Relaxed structures: In0.5Al0.5As/In0.1875Al0.8125As on In0.625Al0.375As(001)

Each layer is strained to the substrate's lattice, and an alloy is one quasirandom cell.

A superlattice of the two layers (Al32As48In16), relaxed in r2SCAN:
96
Lattice="8.3835 0 0 0 8.3835 0 0 0 34.0465" pbc="T T T"
Al 8.365 4.209 0.639
Al 4.209 8.367 0.645
Al 4.207 4.207 0.664
In 8.361 8.369 0.679
As 2.09 4.194 1.948
As 6.29 4.284 2.028
As 2.213 0.003 2.063
As 6.164 8.293 2.143
Al 6.254 6.253 3.536
In 2.136 2.136 3.575
In 6.253 2.132 3.57
In 2.132 6.253 3.573
As 8.267 6.286 4.948
As 0.001 2.092 5.077
As 4.314 6.171 5.064
As 4.196 2.202 5.194
Al 4.227 4.226 6.579
In 8.342 4.229 6.579
In 4.23 8.342 6.577
In 8.34 8.34 6.579
As 2.202 4.307 7.98
As 6.171 4.194 8.099
As 2.093 8.275 8.092
As 6.285 0.001 8.212
In 2.132 2.131 9.484
Al 6.253 2.128 9.494
Al 2.129 6.256 9.477
Al 6.255 6.258 9.486
As -0.001 6.168 10.768
As 8.275 2.207 10.885
As 4.193 6.292 10.887
As 4.305 2.089 11.002
Al 4.222 4.225 12.277
Al 8.347 4.226 12.284
Al 4.226 8.347 12.313
In 8.345 8.343 12.269
As 2.103 4.196 13.551
As 6.273 4.313 13.678
As 2.184 8.382 13.672
As 6.195 8.268 13.798
In 2.129 2.138 15.178
In 6.259 2.135 15.181
In 2.126 6.249 15.188
Al 6.258 6.25 15.219
As 8.292 6.18 16.622
As 0.002 2.2 16.702
As 4.285 6.268 16.717
As 4.193 2.108 16.796
Al 4.207 4.206 18.103
Al 8.368 4.209 18.11
Al 4.208 8.366 18.078
In 8.37 8.363 18.103
As 2.112 4.211 19.453
As 6.271 4.194 19.488
As 2.213 8.366 19.522
As 6.171 8.38 19.557
Al 2.147 2.11 20.822
Al 6.24 2.109 20.856
Al 2.146 6.275 20.853
Al 6.239 6.274 20.864
As 0.009 2.093 22.076
As 0.003 6.29 22.089
As 4.185 2.106 22.279
As 4.19 6.279 22.292
In 0.004 4.189 23.65
In 0.004 0.003 23.652
Al 4.189 0.003 23.66
Al 4.189 4.19 23.652
As 2.194 0.001 25.126
As 6.191 0.002 25.122
As 2.208 4.191 25.107
As 6.177 4.191 25.102
Al 2.145 2.108 26.452
Al 6.24 2.108 26.451
Al 2.145 6.277 26.453
Al 6.24 6.277 26.452
As 0.001 2.19 27.714
As 0.002 6.195 27.719
As 4.191 2.088 27.867
As 4.19 6.297 27.872
In 0.004 0.004 29.191
Al 4.19 0.004 29.24
Al 0.003 4.189 29.172
Al 4.19 4.189 29.2
As 6.283 4.189 30.539
As 2.101 4.184 30.553
As 2.183 0.009 30.678
As 6.202 0.004 30.664
Al 6.264 2.13 31.948
Al 2.121 6.255 31.944
Al 6.264 6.255 31.936
Al 2.122 2.13 31.979
As 8.381 6.197 33.229
As 8.368 2.188 33.264
As 4.195 6.269 33.325
As 4.212 2.114 33.361
